Relaxed structures from a DFT study of RhCl(CO)2 adsorbed on Al/Rh-terminated RhAl(110)

They can include metastable forms and reference structures, such as a clean host or a free molecule. Learned potentials proposed many of the starting structures, and made any amorphous part.

A slab (Al32C2ClO2Rh33), relaxed in rev-vdW-DF2 with the first 32 atoms held:
70
Lattice="10.3569 0 0 -3.4523 9.7646 0 0 0 25" pbc="T T F"
Rh 0.863 1.221 6
Al 3.452 1.221 6
Rh 6.042 1.221 6
Al 8.631 1.221 6
Al 0 3.662 6
Rh 2.589 3.662 6
Al 5.178 3.662 6
Rh 7.768 3.662 6
Rh -0.863 6.103 6
Al 1.726 6.103 6
Rh 4.315 6.103 6
Al 6.905 6.103 6
Al -1.726 8.544 6
Rh 0.863 8.544 6
Al 3.452 8.544 6
Rh 6.042 8.544 6
Al 0 0 8.114
Rh 2.589 0 8.114
Al 5.178 0 8.114
Rh 7.768 0 8.114
Rh -0.863 2.441 8.114
Al 1.726 2.441 8.114
Rh 4.315 2.441 8.114
Al 6.905 2.441 8.114
Al -1.726 4.882 8.114
Rh 0.863 4.882 8.114
Al 3.452 4.882 8.114
Rh 6.042 4.882 8.114
Rh -2.589 7.324 8.114
Al 0 7.324 8.114
Rh 2.589 7.324 8.114
Al 5.179 7.324 8.114
Rh 0.832 1.226 10.227
Al 3.458 1.214 10.244
Rh 6.044 1.215 10.182
Rh 7.795 3.644 10.19
Rh 2.57 3.688 10.19
Al 5.187 3.668 10.233
Rh -0.829 6.08 10.21
Rh 4.312 6.107 10.18
Al 6.901 6.096 10.236
Al -1.729 8.542 10.243
Al 3.452 8.539 10.245
Rh 6.043 8.545 10.186
Rh 0.85 8.554 10.194
Al 8.611 1.204 10.251
Al 0 3.661 10.274
Al 1.737 6.115 10.265
Al 1.817 2.418 12.231
Rh 4.354 2.459 12.23
Rh 6.033 4.881 12.243
Rh 7.762 7.311 12.225
Rh 2.602 7.329 12.258
Rh -0.801 9.687 12.285
Rh 4.316 9.74 12.257
Al 5.205 0.006 12.434
Al 6.88 2.45 12.445
Rh 9.407 2.419 12.394
Rh 0.86 4.919 12.436
Al 3.485 4.899 12.45
Al 8.565 4.902 12.398
Al 0.018 7.309 12.412
Al 5.182 7.304 12.45
Al 6.889 9.748 12.467
C 9.369 2.47 14.381
Rh 0.985 2.916 14.393
Cl 1.455 0.382 14.52
C 0.752 4.875 14.458
O 8.759 2.374 15.387
O 0.617 5.542 15.424

A slab (Al32C2ClO2Rh33), relaxed in rev-vdW-DF2 with the first 32 atoms held:
70
Lattice="10.3569 0 0 -3.4523 9.7646 0 0 0 25" pbc="T T F"
Rh 0.863 1.221 6
Al 3.452 1.221 6
Rh 6.042 1.221 6
Al 8.631 1.221 6
Al 0 3.662 6
Rh 2.589 3.662 6
Al 5.178 3.662 6
Rh 7.768 3.662 6
Rh -0.863 6.103 6
Al 1.726 6.103 6
Rh 4.315 6.103 6
Al 6.905 6.103 6
Al -1.726 8.544 6
Rh 0.863 8.544 6
Al 3.452 8.544 6
Rh 6.042 8.544 6
Al 0 0 8.114
Rh 2.589 0 8.114
Al 5.178 0 8.114
Rh 7.768 0 8.114
Rh -0.863 2.441 8.114
Al 1.726 2.441 8.114
Rh 4.315 2.441 8.114
Al 6.905 2.441 8.114
Al -1.726 4.882 8.114
Rh 0.863 4.882 8.114
Al 3.452 4.882 8.114
Rh 6.042 4.882 8.114
Rh -2.589 7.324 8.114
Al 0 7.324 8.114
Rh 2.589 7.324 8.114
Al 5.179 7.324 8.114
Rh 0.855 1.226 10.184
Al 3.444 1.24 10.233
Rh 6.048 1.203 10.195
Rh 2.543 3.692 10.216
Al 5.168 3.651 10.221
Rh 7.773 3.651 10.178
Rh -0.858 6.104 10.206
Rh 4.315 6.098 10.18
Al 6.909 6.086 10.249
Al 3.464 8.545 10.226
Rh 6.08 8.525 10.223
Al -1.714 8.554 10.247
Rh 0.877 8.552 10.203
Al 8.628 1.205 10.258
Al -0.007 3.653 10.254
Al 1.735 6.112 10.271
Rh 2.583 0.031 12.233
Rh 4.323 2.456 12.225
Rh 6.023 4.837 12.231
Rh 9.494 2.417 12.255
Al 8.576 4.808 12.324
Rh 2.697 7.313 12.252
Al 0.066 7.396 12.323
Rh 4.351 9.674 12.272
Al -0.004 0.019 12.433
Al 1.763 2.429 12.449
Al 6.89 2.399 12.406
Rh 0.914 4.841 12.413
Al 5.23 7.253 12.374
Rh 7.738 7.357 12.401
Al 5.107 0.091 12.481
Al 3.476 4.859 12.463
Rh -0.861 6.099 14.104
Cl 2.856 9.006 14.298
C 0.785 4.953 14.445
C -2.474 7.284 14.441
O 7.392 7.663 15.437
O 1.295 4.626 15.45

A slab (Al32C2ClO2Rh33), relaxed in rev-vdW-DF2 with the first 32 atoms held:
70
Lattice="10.3569 0 0 -3.4523 9.7646 0 0 0 25" pbc="T T F"
Rh 0.863 1.221 6
Al 3.452 1.221 6
Rh 6.042 1.221 6
Al 8.631 1.221 6
Al 0 3.662 6
Rh 2.589 3.662 6
Al 5.178 3.662 6
Rh 7.768 3.662 6
Rh -0.863 6.103 6
Al 1.726 6.103 6
Rh 4.315 6.103 6
Al 6.905 6.103 6
Al -1.726 8.544 6
Rh 0.863 8.544 6
Al 3.452 8.544 6
Rh 6.042 8.544 6
Al 0 0 8.114
Rh 2.589 0 8.114
Al 5.178 0 8.114
Rh 7.768 0 8.114
Rh -0.863 2.441 8.114
Al 1.726 2.441 8.114
Rh 4.315 2.441 8.114
Al 6.905 2.441 8.114
Al -1.726 4.882 8.114
Rh 0.863 4.882 8.114
Al 3.452 4.882 8.114
Rh 6.042 4.882 8.114
Rh -2.589 7.324 8.114
Al 0 7.324 8.114
Rh 2.589 7.324 8.114
Al 5.179 7.324 8.114
Rh 0.9 1.196 10.204
Rh 6.044 1.221 10.188
Al 8.641 1.226 10.242
Al -0.001 3.646 10.236
Rh 2.592 3.662 10.181
Al 5.186 3.675 10.235
Rh 7.772 3.657 10.176
Rh -0.864 6.093 10.185
Rh 4.277 6.133 10.215
Al 6.896 6.093 10.234
Rh 0.867 8.537 10.216
Rh 6.044 8.545 10.183
Al 3.462 1.22 10.263
Al 1.719 6.094 10.25
Al -1.721 8.541 10.265
Al 3.46 8.56 10.258
Rh -0.848 2.432 12.243
Rh 4.333 2.489 12.236
Rh 0.87 4.841 12.238
Rh 6.044 4.882 12.24
Rh 7.737 7.295 12.237
Rh 7.804 0.014 12.252
Al -0.07 7.225 12.342
Al 0 0.003 12.423
Rh 2.614 0.006 12.352
Al 5.238 0.08 12.368
Al 1.722 2.442 12.412
Al 3.477 4.881 12.431
Rh 2.633 7.326 12.397
Al 5.204 7.304 12.438
Al 6.932 2.469 12.461
Al 8.604 4.836 12.452
Rh 0.852 8.275 14.299
C 2.719 7.483 14.403
Cl 2.652 0.208 14.815
O 3.429 7.296 15.323
C 0.215 7.007 15.571
O -0.179 6.203 16.291

A slab (Al32C2ClO2Rh33), relaxed in rev-vdW-DF2 with the first 32 atoms held:
70
Lattice="10.3569 0 0 -3.4523 9.7646 0 0 0 25" pbc="T T F"
Rh 0.863 1.221 6
Al 3.452 1.221 6
Rh 6.042 1.221 6
Al 8.631 1.221 6
Al 0 3.662 6
Rh 2.589 3.662 6
Al 5.178 3.662 6
Rh 7.768 3.662 6
Rh -0.863 6.103 6
Al 1.726 6.103 6
Rh 4.315 6.103 6
Al 6.905 6.103 6
Al -1.726 8.544 6
Rh 0.863 8.544 6
Al 3.452 8.544 6
Rh 6.042 8.544 6
Al 0 0 8.114
Rh 2.589 0 8.114
Al 5.178 0 8.114
Rh 7.768 0 8.114
Rh -0.863 2.441 8.114
Al 1.726 2.441 8.114
Rh 4.315 2.441 8.114
Al 6.905 2.441 8.114
Al -1.726 4.882 8.114
Rh 0.863 4.882 8.114
Al 3.452 4.882 8.114
Rh 6.042 4.882 8.114
Rh -2.589 7.324 8.114
Al 0 7.324 8.114
Rh 2.589 7.324 8.114
Al 5.179 7.324 8.114
Rh 0.864 1.215 10.206
Rh 6.034 1.226 10.184
Al 8.626 1.205 10.247
Rh 7.798 3.632 10.223
Al 0.017 3.663 10.249
Rh 2.601 3.66 10.178
Rh -0.859 6.104 10.18
Al 1.732 6.116 10.221
Rh 4.334 6.103 10.195
Al 6.907 6.091 10.226
Al 3.431 8.546 10.233
Rh 6.038 8.528 10.203
Rh 0.819 8.577 10.217
Al 3.457 1.23 10.254
Al 5.192 3.669 10.258
Al -1.732 8.532 10.27
Rh 0.899 4.915 12.231
Rh 2.577 7.311 12.225
Rh 4.284 9.759 12.233
Rh 4.337 2.449 12.255
Al 1.777 2.517 12.326
Rh 6.139 4.878 12.272
Rh -2.544 7.226 12.251
Al 6.857 9.678 12.322
Al 6.885 2.439 12.432
Rh 9.451 2.457 12.401
Al -1.643 4.857 12.374
Al 3.487 4.91 12.406
Rh -0.809 9.73 12.413
Al 1.749 9.734 12.449
Al 0.029 7.308 12.462
Al 5.069 7.36 12.482
Rh 0.865 1.216 14.105
Cl 6.265 6.505 14.298
C 2.495 0.049 14.445
C -0.792 2.341 14.441
O 9.044 2.676 15.438
O -0.478 9.443 15.451

A slab (Al32C2ClO2Rh33), relaxed in rev-vdW-DF2 with the first 32 atoms held:
70
Lattice="10.3569 0 0 -3.4523 9.7646 0 0 0 25" pbc="T T F"
Rh 0.863 1.221 6
Al 3.452 1.221 6
Rh 6.042 1.221 6
Al 8.631 1.221 6
Al 0 3.662 6
Rh 2.589 3.662 6
Al 5.178 3.662 6
Rh 7.768 3.662 6
Rh -0.863 6.103 6
Al 1.726 6.103 6
Rh 4.315 6.103 6
Al 6.905 6.103 6
Al -1.726 8.544 6
Rh 0.863 8.544 6
Al 3.452 8.544 6
Rh 6.042 8.544 6
Al 0 0 8.114
Rh 2.589 0 8.114
Al 5.178 0 8.114
Rh 7.768 0 8.114
Rh -0.863 2.441 8.114
Al 1.726 2.441 8.114
Rh 4.315 2.441 8.114
Al 6.905 2.441 8.114
Al -1.726 4.882 8.114
Rh 0.863 4.882 8.114
Al 3.452 4.882 8.114
Rh 6.042 4.882 8.114
Rh -2.589 7.324 8.114
Al 0 7.324 8.114
Rh 2.589 7.324 8.114
Al 5.179 7.324 8.114
Rh 0.869 1.219 10.179
Al 3.454 1.221 10.241
Rh 6.034 1.22 10.181
Al 8.627 1.213 10.229
Rh 2.586 3.666 10.196
Rh 7.741 3.674 10.199
Rh -0.847 6.102 10.217
Al 1.729 6.106 10.242
Rh 4.345 6.083 10.208
Al 6.912 6.119 10.242
Al -1.732 8.547 10.245
Rh 0.853 8.541 10.19
Al 3.451 8.549 10.239
Rh 6.041 8.553 10.173
Al 0.014 3.654 10.251
Al 5.179 3.658 10.276
Rh 2.591 0.004 12.245
Rh 7.757 0.014 12.249
Rh 9.494 2.379 12.228
Rh 2.599 7.326 12.221
Rh 4.314 2.433 12.261
Al -1.657 4.787 12.28
Rh 0.966 4.859 12.284
Rh 7.721 7.317 12.26
Al 1.723 2.417 12.43
Al 6.883 2.416 12.416
Al 3.5 4.874 12.413
Rh 6.068 4.943 12.425
Al 5.151 7.391 12.419
Al 1.728 9.754 12.444
Al -0.057 7.361 12.485
Al 6.901 9.725 12.467
C 6.014 5.357 14.427
Rh 7.988 5.55 14.438
Cl 0.115 6.142 14.515
O 5.205 5.457 15.283
C 8.197 4.144 15.707
O 8.299 3.212 16.374
